Relaxed point defects in BeZnP4 (P21/c)

Each is one defect in a periodic cell, named by the atoms that it adds and removes. Nearby atoms may have rearranged, and its site needn't be the most stable one. Unless it was free, the lattice is the bulk crystal's, which may come from another functional.

One interstitial P atom (Be8P33Zn8, charge +2, atomic moments summing to 0.6 μB), relaxed in r2SCAN:
49
Lattice="7.008 0 7.1545 1.5609 6.9778 -7.1611 -1.5609 6.9778 7.1611" pbc="T T T"
Be 1.621 5.217 -4.365
P 1.428 8.734 -4.347
P 2.767 7.022 -4.019
P 3.576 7.464 -2.039
Zn 5.617 6.402 -1.698
P 0.734 1.708 -0.796
Be 0.854 5.273 -0.782
P 0.633 8.732 -0.784
Be 0.88 12.247 -0.843
P 2.055 3.452 -0.496
P 2.059 7.045 -0.514
P 2.003 10.443 -0.501
P 6.667 7.115 0.384
P 4.636 4.965 0.794
P 2.569 2.811 1.52
P 2.808 10.092 1.5
Zn 2.967 7.73 1.559
P 5.135 6.778 1.892
Zn 4.825 11.161 1.946
Zn 4.512 3.434 2.495
Be 0.078 5.264 2.781
P -0.074 8.788 2.783
P 1.305 10.468 3.049
P 1.231 3.46 3.082
P 1.276 7.064 3.086
P 5.772 6.852 4.011
P 5.771 10.494 3.994
P 5.796 3.437 4.292
P 7.129 5.175 4.323
Be 6.929 8.713 4.332
P 2.074 7.464 5.09
Zn 2.195 2.839 5.193
Zn 2.247 9.83 5.15
P 4.253 10.993 5.448
Zn 4.021 6.289 5.535
P 4.221 3.91 5.707
P 0.558 7.005 6.59
P 4.992 10.75 7.497
P 4.938 6.984 7.622
P 5.048 3.592 7.685
Be 6.298 1.854 7.918
P 6.368 5.34 7.915
Be 6.129 8.756 7.941
P 6.414 12.381 7.893
Zn 1.361 7.417 8.748
P 3.451 6.542 9.158
P 4.264 6.925 11.146
P 5.583 5.203 11.467
Be 5.482 8.68 11.513

Be in place of one P atom (Be9P31Zn8, charge +1), loosely relaxed in r2SCAN:
48
Lattice="7.008 0 7.1545 1.5609 6.9778 -7.1611 -1.5609 6.9778 7.1611" pbc="T T T"
P 1.493 8.801 -4.357
Be 1.598 5.212 -4.331
P 2.771 7.043 -4.009
P 3.602 7.435 -2.015
Zn 5.607 6.324 -1.594
P 0.694 1.758 -0.796
Be 0.826 5.273 -0.809
P 0.673 8.694 -0.798
Be 0.839 12.237 -0.774
P 2.063 3.489 -0.63
P 2.063 7.025 -0.523
P 2.005 10.431 -0.468
P 6.527 6.969 0.507
Be 1.916 3.4 1.343
P 2.794 10.049 1.528
Zn 2.945 7.658 1.58
P 4.97 6.587 2.013
Zn 4.819 11.129 1.984
Zn 5.1 4.253 2.05
P -0.093 8.775 2.796
Be 0.06 5.227 2.857
P 1.235 7.049 3.12
P 1.3 10.447 3.064
P 1.322 3.492 3.223
P 5.75 6.948 4.037
P 5.706 3.501 4.148
P 5.736 10.514 4.084
P 7.075 5.222 4.346
Be 6.954 8.74 4.327
P 2.048 7.443 5.12
Zn 2.261 9.798 5.121
Zn 2.22 2.808 5.281
Zn 4.036 6.318 5.568
P 4.227 10.92 5.606
P 4.207 3.937 5.671
P 0.5 7.04 6.609
P 5.034 10.507 7.593
P 5.025 3.56 7.66
P 4.968 6.946 7.667
Be 6.21 1.758 7.923
P 6.373 5.281 7.946
Be 6.199 8.704 7.918
P 6.354 12.266 7.944
Zn 1.349 7.17 8.75
P 3.475 6.542 9.202
P 4.216 6.931 11.214
P 5.553 5.216 11.526
Be 5.404 8.735 11.496

Zn in place of one P atom (Be8P31Zn9, charge +1), loosely relaxed in r2SCAN:
48
Lattice="7.008 0 7.1545 1.5609 6.9778 -7.1611 -1.5609 6.9778 7.1611" pbc="T T T"
Be 1.594 5.233 -4.326
P 1.487 8.819 -4.346
P 2.767 7.066 -3.998
P 3.593 7.451 -2
Zn 5.593 6.343 -1.576
P 0.685 1.784 -0.801
P 2.039 3.524 -0.772
Be 0.802 5.299 -0.816
P 0.655 8.714 -0.797
Be 0.83 12.262 -0.771
P 2.042 7.042 -0.525
P 1.989 10.448 -0.465
P 6.524 6.992 0.519
Zn 2.312 3.49 1.4
P 2.784 10.068 1.518
Zn 2.924 7.679 1.576
Zn 5.081 4.261 2.043
P 4.947 6.607 2.003
Zn 4.813 11.141 1.983
P -0.103 8.793 2.796
Be 0.038 5.255 2.867
P 1.298 10.463 3.048
P 1.22 7.065 3.119
P 1.253 3.526 3.313
P 5.731 6.971 4.023
P 5.729 10.536 4.088
P 5.692 3.522 4.152
P 7.055 5.249 4.338
Be 6.94 8.757 4.327
P 2.043 7.455 5.115
Zn 2.271 9.8 5.075
Zn 2.209 2.819 5.308
Zn 4.028 6.331 5.56
P 4.213 10.939 5.602
P 4.192 3.953 5.676
P 0.492 7.069 6.606
P 5.027 10.523 7.587
P 5.021 3.574 7.66
P 4.962 6.956 7.657
Be 6.215 1.784 7.933
Be 6.185 8.716 7.92
P 6.345 12.284 7.949
P 6.367 5.29 7.954
Zn 1.343 7.189 8.752
P 3.474 6.556 9.203
P 4.189 6.956 11.223
P 5.533 5.248 11.532
Be 5.389 8.754 11.493

Zn in place of one P atom (Be8P31Zn9, charge -3), relaxed in r2SCAN:
48
Lattice="7.008 0 7.1545 1.5609 6.9778 -7.1611 -1.5609 6.9778 7.1611" pbc="T T T"
Be 1.611 5.281 -4.322
P 1.437 8.808 -4.343
P 2.807 7.085 -4.06
P 3.578 7.461 -2.036
Zn 5.58 6.334 -1.58
P 0.639 1.746 -0.824
Be 0.804 5.291 -0.786
P 0.656 8.717 -0.79
Be 0.848 12.297 -0.782
P 1.959 3.52 -0.589
P 2.053 7.039 -0.525
P 2.007 10.453 -0.462
P 6.518 6.983 0.483
Zn 2.803 3.192 1.511
P 2.779 10.043 1.539
Zn 2.966 7.622 1.589
Zn 4.892 4.091 1.974
P 4.982 6.499 2.009
Zn 4.828 11.107 1.967
P -0.104 8.775 2.805
Be -0.019 5.234 2.859
P 1.22 7.051 3.133
P 1.285 10.468 3.068
P 1.199 3.53 3.151
P 5.766 3.574 4.078
P 5.72 6.962 4.05
P 5.704 10.533 4.095
Be 6.929 8.759 4.327
P 7.085 5.286 4.395
P 2.023 7.473 5.138
Zn 2.152 2.877 5.163
Zn 2.154 9.866 5.2
P 4.21 3.936 5.594
Zn 4.021 6.32 5.56
P 4.206 10.922 5.666
P 0.497 7.073 6.661
P 5.008 3.559 7.618
P 4.922 6.942 7.661
P 5.07 10.567 7.673
Be 6.198 1.766 7.916
P 6.341 5.296 7.947
Be 6.176 8.724 7.923
P 6.379 12.313 7.935
Zn 1.516 7.76 8.759
P 3.405 6.464 9.16
P 4.143 6.958 11.193
P 5.502 5.26 11.52
Be 5.357 8.742 11.495

Zn in place of one P atom (Be8P31Zn9, charge -2, atomic moments summing to 0.4 μB), loosely relaxed in r2SCAN:
48
Lattice="7.008 0 7.1545 1.5609 6.9778 -7.1611 -1.5609 6.9778 7.1611" pbc="T T T"
Be 1.619 5.274 -4.328
P 1.427 8.814 -4.344
P 2.794 7.094 -4.054
P 3.579 7.47 -2.034
Zn 5.578 6.345 -1.584
P 0.63 1.74 -0.822
Be 0.811 5.293 -0.788
P 0.662 8.71 -0.788
Be 0.856 12.291 -0.775
P 1.937 3.495 -0.611
P 2.06 7.041 -0.522
P 2 10.449 -0.459
P 6.503 6.976 0.509
Zn 2.786 3.235 1.503
P 2.785 10.046 1.535
Zn 2.974 7.635 1.587
Zn 4.903 4.057 1.98
P 4.968 6.485 2.011
Zn 4.821 11.116 1.973
P -0.094 8.779 2.804
Be -0.002 5.24 2.862
P 1.23 7.054 3.124
P 1.295 10.47 3.065
P 1.196 3.52 3.157
P 5.725 6.956 4.028
P 5.77 3.569 4.103
P 5.708 10.538 4.111
Be 6.926 8.758 4.331
P 7.096 5.284 4.383
P 2.029 7.475 5.13
Zn 2.148 2.878 5.172
Zn 2.152 9.86 5.188
P 4.202 3.941 5.604
Zn 4.023 6.331 5.562
P 4.201 10.925 5.66
P 0.503 7.076 6.647
P 5.007 3.562 7.614
P 5.078 10.558 7.648
P 4.93 6.95 7.679
Be 6.187 1.762 7.921
Be 6.189 8.721 7.924
P 6.377 12.309 7.933
P 6.346 5.297 7.95
Zn 1.462 7.703 8.757
P 3.398 6.497 9.169
P 4.155 6.967 11.183
P 5.51 5.269 11.529
Be 5.371 8.747 11.491

P in place of one Be atom (Be7P33Zn8, charge +1), loosely relaxed in r2SCAN:
48
Lattice="7.008 0 7.1545 1.5609 6.9778 -7.1611 -1.5609 6.9778 7.1611" pbc="T T T"
P 1.435 8.757 -4.378
Be 1.616 5.196 -4.337
P 2.803 7.056 -4.057
P 3.605 7.471 -2.056
Zn 5.559 6.283 -1.57
Be 0.938 5.263 -0.904
P 0.677 1.707 -0.775
P 0.687 8.699 -0.785
P 2.091 7.033 -0.55
Be 0.871 12.239 -0.578
P 2.025 3.426 -0.506
P 2.036 10.418 -0.449
P 6.497 6.946 0.512
P 2.817 3.101 1.509
Zn 2.995 7.603 1.544
P 2.836 9.997 1.552
Zn 4.834 4.169 1.984
P 4.992 6.527 2.04
Zn 4.867 11.154 1.997
P -0.186 5.118 2.763
P -0.165 8.748 2.766
P 1.316 3.432 3.055
P 1.155 6.988 3.075
P 1.29 10.377 3.062
P 5.793 6.927 4.041
P 5.735 3.519 4.073
P 5.733 10.527 4.133
P 7.121 5.192 4.315
Be 6.966 8.76 4.354
P 1.974 7.325 5.099
Zn 2.224 2.844 5.229
Zn 2.199 9.725 5.157
Zn 4.03 6.279 5.506
P 4.235 3.921 5.608
P 4.189 10.878 5.631
P 0.515 7.029 6.693
P 5.038 3.587 7.61
P 6.352 5.379 7.605
P 4.916 6.991 7.59
P 4.995 10.522 7.645
Be 6.173 1.75 7.906
Be 6.172 8.722 7.884
P 6.316 12.251 7.997
Zn 1.463 7.655 8.786
P 3.493 6.537 9.211
P 4.181 6.954 11.273
Be 5.393 8.745 11.521
P 5.425 5.271 11.842

P in place of one Be atom (Be7P33Zn8, charge +3), relaxed in r2SCAN:
48
Lattice="7.008 0 7.1545 1.5609 6.9778 -7.1611 -1.5609 6.9778 7.1611" pbc="T T T"
P 1.413 8.737 -4.38
Be 1.598 5.215 -4.343
P 2.793 7.053 -4.048
P 3.599 7.444 -2.046
Zn 5.59 6.31 -1.59
P 0.661 1.707 -0.792
Be 0.9 5.254 -0.788
P 0.669 8.675 -0.792
Be 0.878 12.225 -0.719
P 2.006 3.429 -0.505
P 2.083 7.027 -0.528
P 1.999 10.406 -0.474
P 6.506 6.932 0.503
P 2.819 3.114 1.49
Zn 3.056 7.659 1.513
P 2.788 10.021 1.524
Zn 4.843 4.168 1.978
P 4.998 6.519 2.028
Zn 4.773 11.133 1.961
P 0.048 5.22 2.829
P -0.144 8.785 2.787
P 1.326 3.388 3.066
P 1.278 7.115 3.128
P 1.292 10.419 3.065
P 5.782 6.925 4.035
P 5.697 10.449 4.049
P 5.717 3.521 4.093
Be 6.957 8.729 4.349
P 7.099 5.198 4.37
P 2.034 7.39 5.17
Zn 2.205 9.797 5.161
Zn 2.223 2.816 5.292
P 4.232 3.938 5.639
Zn 4.073 6.315 5.554
P 4.227 10.896 5.611
P 0.496 7.032 6.669
P 5.007 10.509 7.622
P 4.97 3.49 7.651
P 4.922 6.975 7.696
Be 6.179 1.709 7.901
P 6.288 5.276 7.851
Be 6.189 8.716 7.904
P 6.338 12.24 7.93
Zn 1.395 7.672 8.77
P 3.389 6.521 9.182
P 4.194 6.959 11.17
Be 5.39 8.758 11.507
P 5.452 5.211 11.584

P in place of one Be atom (Be7P33Zn8, charge -1), loosely relaxed in r2SCAN:
48
Lattice="7.008 0 7.1545 1.5609 6.9778 -7.1611 -1.5609 6.9778 7.1611" pbc="T T T"
Be 1.622 5.178 -4.357
P 1.398 8.65 -4.395
P 2.81 6.991 -4.066
P 3.579 7.449 -2.058
Zn 5.557 6.279 -1.583
Be 0.913 5.251 -0.892
P 0.671 1.68 -0.781
P 0.678 8.678 -0.778
Be 0.87 12.228 -0.623
P 1.989 3.426 -0.488
P 2.09 7.016 -0.499
P 2.02 10.41 -0.457
P 6.501 6.912 0.494
P 2.723 3.129 1.553
Zn 3.018 7.666 1.639
P 2.831 10.033 1.556
Zn 4.796 4.157 1.98
P 5.007 6.524 2.03
Zn 4.876 11.131 1.996
P -0.562 4.773 2.673
P -0.058 8.69 2.793
P 1.11 3.4 3.058
P 1.344 7.03 3.133
P 1.281 10.412 3.068
P 5.739 3.484 4.045
P 5.785 6.885 4.047
P 5.668 10.474 4.168
P 7.126 5.17 4.302
Be 6.949 8.717 4.349
P 2.067 7.469 5.112
Zn 2.143 2.836 5.153
Zn 2.158 9.806 5.201
P 4.171 3.878 5.519
Zn 4.018 6.27 5.512
P 4.143 10.87 5.689
P 0.538 7.02 6.675
P 4.964 3.531 7.54
P 6.293 5.253 7.573
P 4.94 6.942 7.608
P 4.979 10.491 7.671
Be 6.148 1.711 7.884
Be 6.193 8.686 7.931
P 6.328 12.228 7.976
Zn 1.437 7.662 8.784
P 3.497 6.519 9.217
P 4.21 6.904 11.276
Be 5.436 8.705 11.49
P 5.408 5.155 11.8

P in place of one Be atom (Be7P33Zn8, charge -3), loosely relaxed in r2SCAN:
48
Lattice="7.008 0 7.1545 1.5609 6.9778 -7.1611 -1.5609 6.9778 7.1611" pbc="T T T"
P 1.502 8.786 -4.403
Be 1.636 5.208 -4.331
P 2.838 7.03 -4.078
P 3.569 7.485 -2.04
Zn 5.496 6.274 -1.528
P 0.668 1.666 -0.792
Be 0.898 5.22 -0.808
P 0.657 8.68 -0.795
Be 0.833 12.218 -0.674
P 2.029 3.384 -0.492
P 2.077 7.025 -0.507
P 1.986 10.416 -0.514
P 6.506 6.917 0.523
P 2.998 2.876 1.364
P 2.8 10.047 1.523
Zn 2.999 7.677 1.632
Zn 4.834 4.127 1.959
P 5.001 6.505 2.048
Zn 4.86 11.114 2.019
P -0.064 8.679 2.795
P 1.269 3.607 2.95
P 1.311 6.979 3.093
P 1.288 10.406 3.066
P 5.745 3.514 4.056
P 5.801 6.912 4.056
P 5.636 10.505 4.176
P 7.141 5.188 4.348
Be 6.997 8.777 4.306
Zn 2.1 2.903 5.071
P 2.049 7.425 5.085
Zn 2.155 9.757 5.203
P 4.177 3.881 5.545
Zn 4.035 6.271 5.525
P 4.109 10.865 5.709
P 0.507 6.971 6.623
P 4.972 3.525 7.567
P 4.933 6.922 7.621
P 6.311 5.242 7.727
P 5.014 10.504 7.679
Be 6.18 1.715 7.911
Be 6.184 8.675 7.929
P 6.356 12.247 7.989
Zn 1.478 7.545 8.689
P 3.474 6.49 9.24
P 6.32 4.667 10.01
P 4.062 6.978 11.285
Be 5.408 8.71 11.487
P 5.276 5.242 11.828

P in place of one Be atom (Be7P33Zn8, charge +2, atomic moments summing to 0.4 μB), loosely relaxed in r2SCAN:
48
Lattice="7.008 0 7.1545 1.5609 6.9778 -7.1611 -1.5609 6.9778 7.1611" pbc="T T T"
P 1.43 8.755 -4.377
Be 1.607 5.208 -4.34
P 2.799 7.057 -4.05
P 3.606 7.457 -2.049
Zn 5.58 6.301 -1.582
Be 0.919 5.258 -0.852
P 0.671 1.71 -0.784
P 0.675 8.686 -0.786
Be 0.868 12.232 -0.645
P 2.022 3.428 -0.511
P 2.086 7.029 -0.541
P 2.013 10.412 -0.46
P 6.502 6.944 0.511
P 2.826 3.097 1.492
Zn 3.025 7.633 1.531
P 2.814 10.008 1.536
Zn 4.836 4.169 1.984
P 4.993 6.524 2.035
Zn 4.82 11.13 1.986
P -0.056 5.165 2.796
P -0.153 8.762 2.774
P 1.341 3.411 3.06
P 1.219 7.043 3.103
P 1.287 10.398 3.055
P 5.786 6.929 4.038
P 5.725 3.521 4.089
P 5.715 10.489 4.102
P 7.109 5.197 4.339
Be 6.964 8.745 4.352
P 2.007 7.357 5.134
Zn 2.206 9.759 5.144
Zn 2.22 2.828 5.261
Zn 4.051 6.299 5.534
P 4.225 3.932 5.623
P 4.199 10.89 5.626
P 0.503 7.03 6.677
P 5.005 3.54 7.628
P 4.914 6.983 7.648
P 4.998 10.518 7.634
P 6.321 5.329 7.711
Be 6.179 1.733 7.906
Be 6.175 8.72 7.895
P 6.324 12.248 7.967
Zn 1.429 7.657 8.773
P 3.436 6.519 9.197
P 4.186 6.962 11.217
Be 5.394 8.754 11.513
P 5.426 5.245 11.731

P in place of one Zn atom (Be8P33Zn7, charge +1), loosely relaxed in r2SCAN:
48
Lattice="7.008 0 7.1545 1.5609 6.9778 -7.1611 -1.5609 6.9778 7.1611" pbc="T T T"
Be 1.619 5.192 -4.393
P 1.373 8.83 -4.388
P 2.724 7.138 -4.195
P 3.648 7.451 -2.129
Zn 5.652 6.311 -1.65
P 0.564 1.786 -0.836
Be 0.831 5.289 -0.809
P 0.71 8.678 -0.788
Be 0.848 12.167 -0.682
P 1.953 3.445 -0.565
P 2.123 7.02 -0.576
P 2.053 10.409 -0.437
P 6.473 6.911 0.502
P 2.65 3.015 1.481
Zn 2.983 7.626 1.603
P 2.858 9.998 1.561
Zn 4.796 4.063 1.964
P 4.953 6.466 2.017
Zn 4.877 11.105 1.997
Be 0.06 5.239 2.832
P -0.072 8.772 2.799
P 1.237 3.461 3.112
P 1.327 10.44 3.059
P 1.238 7.049 3.187
P 5.745 6.904 4.023
P 5.708 3.507 4.075
P 5.76 10.489 4.118
P 7.104 5.207 4.324
Be 6.933 8.715 4.368
Zn 2.21 2.83 5.197
P 2.04 7.467 5.216
Zn 2.213 9.823 5.164
P 4.207 3.945 5.605
Zn 4.054 6.33 5.617
P 4.224 10.899 5.625
P 0.364 7.108 6.694
P 5.012 3.559 7.594
P 4.987 10.465 7.624
P 4.99 6.916 7.714
Be 6.096 1.744 7.887
P 6.39 5.261 7.924
Be 6.22 8.677 7.926
P 6.302 12.209 7.937
P 1.186 7.76 8.651
P 3.561 6.449 9.269
P 4.316 6.866 11.202
Be 5.386 8.733 11.433
P 5.648 5.144 11.587

P in place of one Zn atom (Be8P33Zn7, charge +3), relaxed in r2SCAN:
48
Lattice="7.008 0 7.1545 1.5609 6.9778 -7.1611 -1.5609 6.9778 7.1611" pbc="T T T"
Be 1.627 5.176 -4.359
P 1.473 8.769 -4.386
P 2.776 7.057 -4.016
P 3.645 7.463 -2.014
Zn 5.593 6.274 -1.556
P 0.673 8.677 -0.791
P 0.655 1.723 -0.732
Be 0.828 5.282 -0.728
Be 0.805 12.198 -0.723
P 2.022 3.417 -0.479
P 2.081 7.027 -0.527
P 2.002 10.41 -0.473
P 6.478 6.926 0.536
P 2.809 3.005 1.548
P 2.781 10.008 1.531
Zn 2.98 7.629 1.618
Zn 4.904 4.096 2.013
P 4.959 6.478 2.045
Zn 4.793 11.026 1.983
Be 0.062 5.24 2.835
P -0.091 8.75 2.824
P 1.305 3.428 3.113
P 1.298 10.426 3.074
P 1.24 7.044 3.18
P 5.772 6.909 4.043
P 5.761 3.514 4.131
P 5.726 10.509 4.1
P 7.142 5.22 4.386
Be 6.936 8.72 4.351
Zn 2.22 2.847 5.231
P 2.086 7.476 5.173
Zn 2.228 9.834 5.165
P 4.229 3.933 5.636
Zn 4.053 6.295 5.554
P 4.227 10.891 5.646
P 0.496 7.045 6.659
P 4.991 3.561 7.646
P 4.917 6.994 7.644
P 5.033 10.5 7.636
Be 6.122 1.726 7.935
Be 6.205 8.71 7.945
P 6.302 5.31 7.976
P 6.331 12.255 7.958
P 1.374 7.637 8.749
P 3.367 6.523 9.182
P 4.159 6.963 11.234
P 5.526 5.24 11.507
Be 5.41 8.733 11.498

P in place of one Zn atom (Be8P33Zn7, charge -1), relaxed in r2SCAN:
48
Lattice="7.008 0 7.1545 1.5609 6.9778 -7.1611 -1.5609 6.9778 7.1611" pbc="T T T"
Be 1.614 5.221 -4.349
P 1.383 8.798 -4.346
P 2.707 7.105 -3.964
P 3.548 7.412 -1.99
Zn 5.622 6.345 -1.637
P 0.593 1.755 -0.868
Be 0.842 5.255 -0.782
P 0.686 8.68 -0.765
Be 0.89 12.218 -0.701
P 1.984 3.412 -0.583
P 2.065 7.014 -0.42
P 2.045 10.413 -0.449
P 6.5 6.93 0.507
P 2.685 2.951 1.464
Zn 3.009 7.679 1.607
P 2.846 10.044 1.558
Zn 4.771 4.07 1.952
P 4.965 6.487 2.017
Zn 4.865 11.162 2.002
Be 0.086 5.209 2.813
P -0.079 8.767 2.761
P 1.263 7.041 3.02
P 1.264 3.416 3.116
P 1.312 10.44 3.063
P 5.758 6.907 4.029
P 5.702 3.516 4.071
P 5.764 10.509 4.121
P 7.106 5.201 4.335
Be 6.94 8.735 4.375
P 2.018 7.435 5.06
Zn 2.227 9.781 5.137
Zn 2.2 2.789 5.212
P 4.196 3.929 5.616
Zn 4.031 6.334 5.594
P 4.217 10.926 5.62
P 0.483 7.13 6.573
P 5.011 3.531 7.613
P 4.992 10.507 7.624
P 5.002 6.906 7.697
Be 6.173 1.729 7.908
P 6.387 5.229 7.918
Be 6.189 8.703 7.907
P 6.34 12.241 7.945
P 1.038 7.698 8.619
P 3.538 6.518 9.24
P 4.306 6.88 11.189
Be 5.393 8.741 11.428
P 5.654 5.167 11.584

One interstitial Zn atom (Be16P64Zn17, charge +2), relaxed in r2SCAN:
97
Lattice="7.008 -6.9778 7.1545 7.008 6.9778 7.1545 -10.1298 -6.9778 7.1676" pbc="T T T"
Be 0.01 -1.769 2.84
P 1.254 0.047 3.137
P -2.854 -3.447 4.098
P -1.472 -1.768 4.385
P 2.052 0.447 5.145
Zn 2.197 -4.167 5.214
P 4.198 -3.055 5.629
P -4.374 -3.034 5.625
Zn 4.035 -0.686 5.583
P 4.197 3.937 5.613
P -0.897 -5.262 6.372
Be -0.715 -1.73 6.408
P 0.503 0.04 6.647
P 0.444 -3.545 6.691
P -3.608 -7.026 7.645
P -3.579 -3.42 7.634
P 5.003 -3.429 7.636
P 4.98 3.548 7.627
P 4.935 -7.015 7.671
P 4.943 -0.045 7.677
Be 6.15 -5.254 7.912
Be -2.41 -5.236 7.917
P -2.23 -1.708 7.948
P 6.342 -1.711 7.946
Be 6.14 1.734 7.908
P 6.323 5.265 7.939
Zn -7.534 -8.404 8.689
P 1.245 -3.928 8.699
Zn 1.409 -6.301 8.756
Zn -6.989 -6.02 8.791
Zn 1.42 0.676 8.76
Zn -5.286 -2.768 9.148
Zn 3.254 -2.831 9.139
Zn 3.248 4.166 9.146
P -5.11 -7.395 9.205
P 3.411 -7.414 9.197
P 3.415 -0.451 9.198
P -1.678 -5.2 9.949
P 6.92 -5.208 9.922
P 6.862 1.765 9.947
Be -1.487 -8.733 9.982
Be -1.493 -1.756 9.977
Be 7.065 -1.746 9.981
P -0.285 -3.525 10.218
P 8.274 -3.519 10.241
P -0.332 -6.915 10.263
P -0.327 0.058 10.271
P 8.236 0.079 10.268
P 8.227 3.436 10.267
P -4.362 -7.043 11.241
P 4.208 -7.026 11.205
P 4.187 -3.452 11.236
P 4.213 -0.062 11.206
P -4.385 -10.437 11.3
P -4.414 -3.443 11.252
P -3.004 -8.746 11.528
Be -3.197 -5.213 11.48
Be 5.394 -5.23 11.489
P -3.022 -1.766 11.506
P 5.562 -1.77 11.526
Be 5.358 1.76 11.504
Zn 0.64 -11.112 12.323
P 0.465 -6.531 12.272
Zn 0.655 -4.167 12.302
Zn 9.201 -4.137 12.346
P 0.5 0.448 12.269
P 9.031 0.447 12.281
Zn 2.472 -7.636 12.713
Zn 2.483 -0.689 12.703
Zn 11.033 -0.668 12.716
P 2.65 -3.059 12.757
P -2.48 -5.272 13.524
P 6.126 -5.264 13.52
Be -2.318 -1.74 13.53
P -2.444 -12.245 13.57
Be -2.283 -8.695 13.567
Be 6.306 -1.73 13.553
P -1.117 -10.516 13.822
P -1.062 -6.916 13.799
P -1.141 -3.558 13.78
P 7.462 -3.548 13.847
P -1.031 0.031 13.789
P 7.504 0.044 13.804
P 3.399 -7.006 14.811
P 3.458 -3.438 14.759
Be 4.619 -5.255 15.07
P 4.786 -1.717 15.099
P -0.376 -3.852 15.849
P -0.336 -10.75 15.855
Zn -0.157 -6.387 15.918
P 8.26 -3.93 15.856
Zn 1.804 -2.901 16.326
P 1.889 -7.373 16.356
P 5.34 -5.202 17.111
P 6.729 -3.527 17.375
P 2.647 -7.024 18.384
Be 3.841 -5.239 18.665

One interstitial Be atom (Be17P64Zn16, charge +2), relaxed in r2SCAN:
97
Lattice="7.008 -6.9778 7.1545 7.008 6.9778 7.1545 -10.1298 -6.9778 7.1676" pbc="T T T"
Be 0.058 -1.772 2.823
P 1.245 0.04 3.095
P -2.843 -3.445 4.095
P -1.448 -1.776 4.367
P 2.012 0.439 5.113
Zn 2.182 -4.16 5.17
Zn 4.026 -0.676 5.541
P 4.208 -3.056 5.593
P -4.359 -3.026 5.625
P 4.208 3.941 5.615
P -0.892 -5.263 6.371
Be -0.716 -1.738 6.399
P 0.491 0.038 6.643
P 0.454 -3.548 6.68
P -3.564 -3.432 7.631
P 4.99 -3.395 7.628
P 4.994 3.56 7.63
P -3.617 -7.02 7.672
P 4.919 -7.046 7.666
P 4.878 0.027 7.667
Be 6.098 -5.309 7.905
Be -2.402 -5.249 7.918
P -2.226 -1.712 7.947
P 6.303 -1.634 7.915
Be 6.166 1.757 7.915
P 6.344 5.264 7.943
Be 7.392 -3.6 8.175
P 1.241 -3.936 8.692
Zn -7.132 -6.363 8.772
Zn 1.403 -6.31 8.754
Zn 1.393 0.668 8.753
Zn 3.257 4.154 9.143
P -5.126 -7.443 9.206
P 3.405 -7.421 9.206
Zn -5.258 -2.797 9.159
Zn 3.213 -2.816 9.177
P 3.404 -0.437 9.205
P 6.891 1.781 9.947
Be -1.485 -8.731 9.976
P -1.673 -5.201 9.952
P 6.902 -5.222 9.961
Be -1.495 -1.765 9.981
Be 7.066 -1.725 9.977
P -0.279 -3.53 10.223
P 8.32 -3.529 10.228
P 8.245 0.069 10.248
P 8.292 3.448 10.216
P -0.33 -6.918 10.264
P -0.338 0.057 10.269
P -4.398 -10.431 11.249
P -4.352 -7.042 11.222
P 4.215 -7.04 11.207
P 4.215 -0.055 11.21
P -4.398 -3.457 11.263
P 4.153 -3.445 11.255
P -3.004 -8.76 11.519
Be -3.182 -5.225 11.498
Be 5.343 -5.216 11.5
P -3.008 -1.78 11.528
P 5.554 -1.777 11.517
Be 5.381 1.763 11.496
Zn 0.721 -11.166 12.248
P 0.462 -6.534 12.274
Zn 0.621 -4.154 12.332
P 0.461 0.436 12.28
P 9.022 0.441 12.269
Zn 9.23 -4.181 12.443
Zn 2.473 -7.624 12.722
Zn 2.479 -0.674 12.725
Zn 11.024 -0.666 12.691
P 2.627 -3.047 12.78
P -2.445 -12.268 13.532
Be -2.279 -8.669 13.545
P -2.458 -5.266 13.534
P 6.111 -5.267 13.521
Be -2.28 -1.745 13.559
Be 6.295 -1.724 13.554
P -1.052 -6.928 13.813
P -1.112 -3.552 13.847
P 7.445 -3.547 13.85
P -1.048 0.022 13.82
P 7.505 0.04 13.8
P -1.081 -10.532 13.851
P 3.39 -7.018 14.825
P 3.441 -3.431 14.781
Be 4.594 -5.248 15.071
P 4.782 -1.716 15.099
P -0.245 -10.951 15.876
Zn -0.138 -6.3 15.918
P -0.315 -3.931 15.858
P 8.261 -3.932 15.852
Zn 1.699 -2.844 16.285
P 1.868 -7.41 16.355
P 5.332 -5.204 17.11
P 6.728 -3.528 17.366
P 2.649 -7.045 18.376
Be 3.799 -5.225 18.634
